Relaxed crystal structures

Nb8C (P-3m1), relaxed in r2SCAN:
{"group": "P-3m1", "cell": {"a": 3.143, "c": 17.87}, "sites": [["Nb", "2c", 0, 0, 0.3202], ["Nb", "2d", "1/3", "2/3", 0.0701], ["Nb", "2d", "1/3", "2/3", 0.439], ["Nb", "2d", "1/3", "2/3", 0.7981], ["C", "1a", 0, 0, 0]]}

Nb8C (I4/mmm), relaxed in r2SCAN:
{"group": "I4/mmm", "cell": {"a": 6.549, "c": 7.158}, "sites": [["Nb", "4e", 0, 0, 0.2878], ["Nb", "8h", 0.2395, 0.2395, 0], ["Nb", "4d", 0, 0.5, 0.25], ["C", "2a", 0, 0, 0]]}

Nb8C (P4/mmm), relaxed in r2SCAN:
{"group": "P4/mmm", "cell": {"a": 3.273, "c": 14.07}, "sites": [["Nb", "1a", 0, 0, 0], ["Nb", "2h", 0.5, 0.5, 0.1488], ["Nb", "2g", 0, 0, 0.2638], ["Nb", "2h", 0.5, 0.5, 0.3802], ["Nb", "1b", 0, 0, 0.5], ["C", "1c", 0.5, 0.5, 0]]}

Nb8C (Pmn21), relaxed in r2SCAN:
{"group": "Pmn2_1", "cell": {"a": 3.234, "b": 76.292, "c": 4.885}, "sites": [["Nb", "2a", 0, 0.0061, 0.3345], ["Nb", "2a", 0, 0.0296, 0.8331], ["Nb", "2a", 0, 0.0764, 0.3353], ["Nb", "2a", 0, 0.1017, 0.8127], ["Nb", "2a", 0, 0.1433, 0.2293], ["Nb", "2a", 0, 0.1716, 0.7464], ["Nb", "2a", 0, 0.201, 0.2486], ["Nb", "2a", 0, 0.2312, 0.7492], ["Nb", "2a", 0, 0.2612, 0.2487], ["Nb", "2a", 0, 0.291, 0.7481], ["Nb", "2a", 0, 0.3208, 0.2476], ["Nb", "2a", 0, 0.3507, 0.7475], ["Nb", "2a", 0, 0.3806, 0.2472], ["Nb", "2a", 0, 0.4104, 0.7474], ["Nb", "2a", 0, 0.4403, 0.2475], ["Nb", "2a", 0, 0.4701, 0.7475], ["Nb", "2a", 0, 0.5, 0.2476], ["Nb", "2a", 0, 0.5299, 0.7475], ["Nb", "2a", 0, 0.5597, 0.2475], ["Nb", "2a", 0, 0.5896, 0.7474], ["Nb", "2a", 0, 0.6194, 0.2473], ["Nb", "2a", 0, 0.6493, 0.7474], ["Nb", "2a", 0, 0.6792, 0.2477], ["Nb", "2a", 0, 0.7091, 0.7482], ["Nb", "2a", 0, 0.739, 0.2486], ["Nb", "2a", 0, 0.7687, 0.7494], ["Nb", "2a", 0, 0.7985, 0.2481], ["Nb", "2a", 0, 0.8283, 0.7464], ["Nb", "2a", 0, 0.8619, 0.25], ["Nb", "2a", 0, 0.8895, 0.8035], ["Nb", "2a", 0, 0.9348, 0.3365], ["Nb", "2a", 0, 0.9586, 0.8326], ["C", "2a", 0, 0.9115, 0.0807], ["C", "2a", 0, 0.9822, 0.5835], ["C", "2a", 0, 0.0529, 0.0815], ["C", "2a", 0, 0.1232, 0.5397]]}

Nb8C (P21), relaxed in r2SCAN:
{"group": "P2_1", "cell": {"a": 5.462, "b": 4.881, "c": 45.334, "beta": 92.09}, "sites": [["Nb", "2a", 0.0817, 0.2318, 0.0184], ["Nb", "2a", 0.4262, 0.7218, 0.0174], ["Nb", "2a", 0.5905, 0.2224, 0.0522], ["Nb", "2a", 0.9332, 0.7164, 0.0509], ["Nb", "2a", 0.0975, 0.2202, 0.0884], ["Nb", "2a", 0.435, 0.721, 0.0858], ["Nb", "2a", 0.6094, 0.2506, 0.124], ["Nb", "2a", 0.9371, 0.75, 0.1179], ["Nb", "2a", 0.1147, 0.2679, 0.159], ["Nb", "2a", 0.401, 0.787, 0.1507], ["Nb", "2a", 0.576, 0.2628, 0.1923], ["Nb", "2a", 0.8465, 0.7601, 0.1777], ["Nb", "2a", 0.0258, 0.2583, 0.2228], ["Nb", "2a", 0.2957, 0.7618, 0.2083], ["Nb", "2a", 0.4824, 0.2571, 0.2526], ["Nb", "2a", 0.754, 0.7566, 0.2371], ["Nb", "2a", 0.9391, 0.2563, 0.2825], ["Nb", "2a", 0.2109, 0.7564, 0.2675], ["Nb", "2a", 0.3969, 0.2563, 0.3124], ["Nb", "2a", 0.6684, 0.7552, 0.2976], ["Nb", "2a", 0.8527, 0.2566, 0.3424], ["Nb", "2a", 0.1249, 0.7566, 0.3277], ["Nb", "2a", 0.309, 0.2569, 0.3725], ["Nb", "2a", 0.5809, 0.7564, 0.3575], ["Nb", "2a", 0.7653, 0.2574, 0.4026], ["Nb", "2a", 0.0371, 0.7571, 0.3875], ["Nb", "2a", 0.2214, 0.2578, 0.4326], ["Nb", "2a", 0.4932, 0.7575, 0.4174], ["Nb", "2a", 0.6778, 0.2583, 0.4626], ["Nb", "2a", 0.9491, 0.7583, 0.4475], ["Nb", "2a", 0.1353, 0.2586, 0.4925], ["Nb", "2a", 0.4066, 0.7583, 0.4776], ["C", "2a", 0.7551, -0.0252, 0.0177], ["C", "2a", 0.2578, -0.0256, 0.0515], ["C", "2a", 0.7646, 0.4709, 0.0867], ["C", "2a", 0.2626, 0.4815, 0.1206]]}

Nb8C (P21/m), relaxed in r2SCAN:
{"group": "P2_1/m", "cell": {"a": 4.892, "b": 3.235, "c": 76.206, "beta": 90.21}, "sites": [["Nb", "2e", 0.2519, 0.25, 0.0061], ["Nb", "2e", 0.7549, 0.25, 0.0294], ["Nb", "2e", 0.2624, 0.25, 0.0765], ["Nb", "2e", 0.7815, 0.25, 0.1013], ["Nb", "2e", 0.2097, 0.25, 0.1434], ["Nb", "2e", 0.7295, 0.25, 0.1717], ["Nb", "2e", 0.2331, 0.25, 0.2012], ["Nb", "2e", 0.7358, 0.25, 0.2312], ["Nb", "2e", 0.2373, 0.25, 0.2612], ["Nb", "2e", 0.7386, 0.25, 0.2911], ["Nb", "2e", 0.2399, 0.25, 0.3209], ["Nb", "2e", 0.7413, 0.25, 0.3507], ["Nb", "2e", 0.2428, 0.25, 0.3806], ["Nb", "2e", 0.7446, 0.25, 0.4105], ["Nb", "2e", 0.2464, 0.25, 0.4403], ["Nb", "2e", 0.7482, 0.25, 0.4701], ["Nb", "2e", 0.25, 0.25, 0.5], ["Nb", "2e", 0.7518, 0.25, 0.5299], ["Nb", "2e", 0.2536, 0.25, 0.5597], ["Nb", "2e", 0.7554, 0.25, 0.5896], ["Nb", "2e", 0.2572, 0.25, 0.6194], ["Nb", "2e", 0.7588, 0.25, 0.6492], ["Nb", "2e", 0.2602, 0.25, 0.6791], ["Nb", "2e", 0.7613, 0.25, 0.7091], ["Nb", "2e", 0.2628, 0.25, 0.7389], ["Nb", "2e", 0.7639, 0.25, 0.7686], ["Nb", "2e", 0.2677, 0.25, 0.7984], ["Nb", "2e", 0.7705, 0.25, 0.8282], ["Nb", "2e", 0.2685, 0.25, 0.8625], ["Nb", "2e", 0.7225, 0.25, 0.8887], ["Nb", "2e", 0.2402, 0.25, 0.9346], ["Nb", "2e", 0.744, 0.25, 0.9585], ["C", "2e", 0.9841, 0.25, 0.9118], ["C", "2e", 0.4956, 0.25, 0.9824], ["C", "2e", 0.0066, 0.25, 0.0534], ["C", "2e", 0.5174, 0.25, 0.1235]]}

Nb8C (C2/m), relaxed in r2SCAN:
{"group": "C2/m", "cell": {"a": 10.591, "b": 3.248, "c": 70.02, "beta": 89.11}, "sites": [["Nb", "4i", 0.657, 0, 0.0124], ["Nb", "4i", 0.9353, 0, 0.0228], ["Nb", "4i", 0.2494, 0, 0.0475], ["Nb", "4i", 0.5278, 0, 0.058], ["Nb", "4i", 0.8409, 0, 0.0826], ["Nb", "4i", 0.1194, 0, 0.0937], ["Nb", "4i", 0.4291, 0, 0.1176], ["Nb", "4i", 0.7039, 0, 0.1307], ["Nb", "4i", 0.9973, 0, 0.1518], ["Nb", "4i", 0.2996, 0, 0.1638], ["Nb", "4i", 0.6062, 0, 0.1792], ["Nb", "4i", 0.9003, 0, 0.1941], ["Nb", "4i", 0.197, 0, 0.209], ["Nb", "4i", 0.4952, 0, 0.2241], ["Nb", "4i", 0.7945, 0, 0.2388], ["Nb", "4i", 1.0913, 0, 0.2537], ["Nb", "4i", 0.3871, 0, 0.2688], ["Nb", "4i", 0.6847, 0, 0.2837], ["Nb", "4i", 0.9823, 0, 0.2985], ["Nb", "4i", 0.2792, 0, 0.3134], ["Nb", "4i", 0.5761, 0, 0.3284], ["Nb", "4i", 0.8738, 0, 0.3433], ["Nb", "4i", 0.1718, 0, 0.3582], ["Nb", "4i", 0.4694, 0, 0.3731], ["Nb", "4i", 0.767, 0, 0.3881], ["Nb", "4i", 0.0648, 0, 0.403], ["Nb", "4i", 0.3627, 0, 0.4179], ["Nb", "4i", 0.6605, 0, 0.4329], ["Nb", "4i", 0.9585, 0, 0.4478], ["Nb", "4i", 0.2563, 0, 0.4627], ["Nb", "4i", 0.5538, 0, 0.4776], ["Nb", "4i", 0.8513, 0, 0.4926], ["C", "4i", 0.2962, 0, 0.0176], ["C", "4i", 0.889, 0, 0.0527], ["C", "4i", 0.4804, 0, 0.0878], ["C", "4i", 1.0689, 0, 0.1229]]}

Nb8C (P21/m), relaxed in r2SCAN:
{"group": "P2_1/m", "cell": {"a": 6.684, "b": 3.25, "c": 55.473, "beta": 88.98}, "sites": [["Nb", "2e", 0.358, 0.75, 0.0143], ["Nb", "2e", 0.9059, 0.75, 0.0208], ["Nb", "2e", 0.6222, 0.25, 0.0494], ["Nb", "2e", 0.1704, 0.25, 0.0557], ["Nb", "2e", 0.8904, 0.75, 0.0849], ["Nb", "2e", 0.4342, 0.75, 0.091], ["Nb", "2e", 0.1608, 0.25, 0.1225], ["Nb", "2e", 0.6979, 0.25, 0.1258], ["Nb", "2e", 0.933, 0.75, 0.1607], ["Nb", "2e", 0.4212, 0.75, 0.155], ["Nb", "2e", 0.1814, 0.25, 0.1865], ["Nb", "2e", 0.6653, 0.25, 0.1861], ["Nb", "2e", 0.4184, 0.75, 0.2157], ["Nb", "2e", 0.9178, 0.75, 0.2168], ["Nb", "2e", 0.1628, 0.25, 0.2464], ["Nb", "2e", 0.6631, 0.25, 0.2462], ["Nb", "2e", 0.4078, 0.75, 0.2758], ["Nb", "2e", 0.9073, 0.75, 0.2759], ["Nb", "2e", 0.1525, 0.25, 0.3059], ["Nb", "2e", 0.6529, 0.25, 0.3059], ["Nb", "2e", 0.3984, 0.75, 0.3358], ["Nb", "2e", 0.8984, 0.75, 0.3358], ["Nb", "2e", 0.1445, 0.25, 0.3656], ["Nb", "2e", 0.6445, 0.25, 0.3656], ["Nb", "2e", 0.3905, 0.75, 0.3955], ["Nb", "2e", 0.8906, 0.75, 0.3955], ["Nb", "2e", 0.1363, 0.25, 0.4253], ["Nb", "2e", 0.6363, 0.25, 0.4254], ["Nb", "2e", 0.3818, 0.75, 0.4552], ["Nb", "2e", 0.8819, 0.75, 0.4552], ["Nb", "2e", 0.1274, 0.25, 0.4851], ["Nb", "2e", 0.6272, 0.25, 0.4851], ["C", "2e", 0.1322, 0.25, 0.0175], ["C", "2e", 0.3964, 0.75, 0.0527], ["C", "2e", 0.6616, 0.25, 0.0874], ["C", "2e", 0.9275, 0.75, 0.1222]]}

Nb8C (P-1), relaxed in r2SCAN:
{"group": "P-1", "cell": {"a": 5.556, "b": 5.48, "c": 43.996, "alpha": 88.73, "beta": 91.42, "gamma": 64.45}, "sites": [["Nb", "2i", 0.2184, 0.4899, 0.0226], ["Nb", "2i", 0.7312, 0.0339, 0.0121], ["Nb", "2i", 0.1669, 0.0147, 0.0572], ["Nb", "2i", 0.6806, 0.5583, 0.0472], ["Nb", "2i", 0.1169, 0.5368, 0.0919], ["Nb", "2i", 0.633, 0.0806, 0.0822], ["Nb", "2i", 0.0859, 0.0478, 0.1252], ["Nb", "2i", 0.5934, 0.5887, 0.1196], ["Nb", "2i", 0.0536, 0.6002, 0.1596], ["Nb", "2i", 0.5378, 0.1202, 0.1522], ["Nb", "2i", 0.9513, 0.2007, 0.1855], ["Nb", "2i", 0.4589, 0.7066, 0.1852], ["Nb", "2i", 0.877, 0.7853, 0.2161], ["Nb", "2i", 0.3808, 0.2827, 0.2158], ["Nb", "2i", 0.8122, 0.3576, 0.2456], ["Nb", "2i", 0.3107, 0.8561, 0.2458], ["Nb", "2i", 0.7399, 0.9355, 0.2754], ["Nb", "2i", 0.2411, 0.4347, 0.2757], ["Nb", "2i", 0.6744, 0.5084, 0.3058], ["Nb", "2i", 0.1745, 0.0089, 0.3055], ["Nb", "2i", 0.6089, 0.0834, 0.3357], ["Nb", "2i", 0.1092, 0.5836, 0.3354], ["Nb", "2i", 0.5431, 0.6599, 0.3653], ["Nb", "2i", 0.0434, 0.1601, 0.3654], ["Nb", "2i", 0.4785, 0.2358, 0.3953], ["Nb", "2i", 0.9781, 0.7353, 0.3953], ["Nb", "2i", 0.4131, 0.8115, 0.4252], ["Nb", "2i", 0.9127, 0.3116, 0.4253], ["Nb", "2i", 0.3475, 0.3872, 0.4551], ["Nb", "2i", 0.8476, 0.8879, 0.4552], ["Nb", "2i", 0.2827, 0.9625, 0.4851], ["Nb", "2i", 0.7828, 0.4623, 0.485], ["C", "2i", 0.9734, 0.2631, 0.0173], ["C", "2i", 0.924, 0.7858, 0.052], ["C", "2i", 0.8734, 0.3107, 0.0866], ["C", "2i", 0.8247, 0.8348, 0.1208]]}

Nb8C (C2/m), relaxed in r2SCAN:
{"group": "C2/m", "cell": {"a": 10.498, "b": 3.266, "c": 9.672, "beta": 66.66}, "sites": [["Nb", "4i", 0.612, 0, 0.0629], ["Nb", "4i", 0.8446, 0, 0.2186], ["Nb", "4i", 0.1124, 0, 0.3218], ["Nb", "4i", 0.3741, 0, 0.4435], ["C", "2a", 0, 0, 0]]}

Nb8C (P21/m), relaxed in r2SCAN:
{"group": "P2_1/m", "cell": {"a": 7.611, "b": 3.27, "c": 24.196, "beta": 93.86}, "sites": [["Nb", "2e", 0.0096, 0.25, 0.1956], ["Nb", "2e", 0.0624, 0.25, 0.7159], ["Nb", "2e", 0.1548, 0.25, 0.0145], ["Nb", "2e", 0.1682, 0.25, 0.5184], ["Nb", "2e", 0.2464, 0.25, 0.3154], ["Nb", "2e", 0.2992, 0.25, 0.8357], ["Nb", "2e", 0.3934, 0.25, 0.1348], ["Nb", "2e", 0.4592, 0.25, 0.6534], ["Nb", "2e", 0.4802, 0.25, 0.4463], ["Nb", "2e", 0.5357, 0.25, 0.9553], ["Nb", "2e", 0.625, 0.25, 0.2549], ["Nb", "2e", 0.6817, 0.25, 0.7747], ["Nb", "2e", 0.7752, 0.25, 0.075], ["Nb", "2e", 0.8304, 0.25, 0.3693], ["Nb", "2e", 0.8515, 0.25, 0.5897], ["Nb", "2e", 0.9143, 0.25, 0.8951], ["C", "2e", 0.6671, 0.25, 0.5173], ["C", "2e", 0.9952, 0.25, 0.4449]]}

Nb8C (C2/m), no spin, relaxed in r2SCAN:
{"group": "C2/m", "cell": {"a": 10.557, "b": 3.248, "c": 70.191, "beta": 89.96}, "sites": [["Nb", "4i", 0.6581, 0, 0.0121], ["Nb", "4i", 0.938, 0, 0.023], ["Nb", "4i", 0.2516, 0, 0.0474], ["Nb", "4i", 0.5295, 0, 0.0597], ["Nb", "4i", 0.8362, 0, 0.0818], ["Nb", "4i", 0.104, 0, 0.0981], ["Nb", "4i", 0.3635, 0, 0.1174], ["Nb", "4i", 0.6537, 0, 0.1362], ["Nb", "4i", 0.9619, 0, 0.1494], ["Nb", "4i", 0.2677, 0, 0.1644], ["Nb", "4i", 0.5651, 0, 0.1791], ["Nb", "4i", 0.8628, 0, 0.1941], ["Nb", "4i", 0.1626, 0, 0.2093], ["Nb", "4i", 0.4641, 0, 0.224], ["Nb", "4i", 0.763, 0, 0.239], ["Nb", "4i", 0.0612, 0, 0.2539], ["Nb", "4i", 0.3605, 0, 0.2688], ["Nb", "4i", 0.6596, 0, 0.2837], ["Nb", "4i", 0.9582, 0, 0.2986], ["Nb", "4i", 0.2569, 0, 0.3135], ["Nb", "4i", 0.5562, 0, 0.3285], ["Nb", "4i", 0.8556, 0, 0.3433], ["Nb", "4i", 0.1551, 0, 0.3583], ["Nb", "4i", 0.4545, 0, 0.3732], ["Nb", "4i", 0.754, 0, 0.3881], ["Nb", "4i", 0.0535, 0, 0.403], ["Nb", "4i", 0.3532, 0, 0.418], ["Nb", "4i", 0.6528, 0, 0.4329], ["Nb", "4i", 0.9524, 0, 0.4478], ["Nb", "4i", 0.2519, 0, 0.4627], ["Nb", "4i", 0.5513, 0, 0.4776], ["Nb", "4i", 0.8505, 0, 0.4925], ["C", "4i", 0.2983, 0, 0.0177], ["C", "4i", 0.8941, 0, 0.0523], ["C", "4i", 0.4652, 0, 0.0897], ["C", "4i", 0.7361, 0, 0.1084]]}
